Relaxed point defects in SbBiK2Te4 (R-3m)

Each is one defect in a periodic cell, named by the atoms that it adds and removes. Nearby atoms may have rearranged, and its site needn't be the most stable one. Unless it was free, the lattice is the bulk crystal's, which may come from another functional.

One Sb vacancy (Bi8K16Sb7Te32, net moment 1 μB), relaxed in r2SCAN+rVV10:
63
Lattice="-2.2435 11.6576 0 6.7305 27.2012 0 -6.7305 6.4765 -16.3841" pbc="T T T"
Sb -2.296 37.46 -16.374
Sb -4.685 26.058 -16.195
Te -0.251 33.254 -15.086
Te -6.711 16.699 -14.655
Te -4.559 20.679 -14.667
Te -2.239 24.615 -14.659
Te -2.234 40.156 -14.702
Te -4.53 12.99 -14.641
Te -4.58 28.501 -14.615
Te -0.067 36.496 -14.622
K -4.591 7.725 -12.363
K -2.302 19.405 -12.33
K -4.521 23.299 -12.338
K -2.272 27.194 -12.336
K -0.013 31.063 -12.278
K -2.204 34.951 -12.338
K -4.495 15.516 -12.24
K -0.019 38.953 -12.24
Te -4.517 10.336 -9.983
Te -2.262 14.224 -9.968
Te -4.534 18.132 -9.977
Te -2.255 22.006 -10.005
Te -0.022 25.9 -9.973
Te -2.276 29.785 -9.985
Te 2.212 29.806 -9.927
Te -0.023 33.667 -9.949
Bi -2.27 9.052 -8.203
Bi -4.51 12.925 -8.185
Bi -2.279 16.829 -8.201
Bi -0.036 20.718 -8.19
Bi -2.264 24.603 -8.199
Bi -0.026 28.485 -8.174
Bi 2.215 32.39 -8.162
Bi -0.026 36.264 -8.181
Te -2.26 11.635 -6.414
Te -4.5 15.512 -6.415
Te -0.045 15.523 -6.416
Te -2.277 19.422 -6.414
Te -0.036 23.305 -6.409
Te 2.214 27.197 -6.392
Te -0.035 31.088 -6.396
Te 2.23 34.992 -6.395
K -2.257 6.394 -4.088
K -2.274 14.17 -4.061
K -0.037 18.12 -4.095
K 2.196 22.062 -4.066
K 2.214 29.822 -4.058
K -0.028 10.371 -4.039
K -0.061 25.901 -4.036
K 2.256 37.575 -4.022
Te 0.022 5.074 -1.756
Te -2.203 8.902 -1.777
Te -0.047 12.965 -1.655
Te 2.22 16.869 -1.701
Te -0.023 20.687 -1.721
Te 2.217 24.675 -1.739
Te 4.38 28.532 -1.676
Te 2.164 32.486 -1.657
Sb 2.109 27.387 -0.232
Sb -0.027 7.669 -0.136
Sb 2.207 11.854 -0.101
Sb 4.712 23.207 -0.14
Sb -0.075 15.424 -0.048
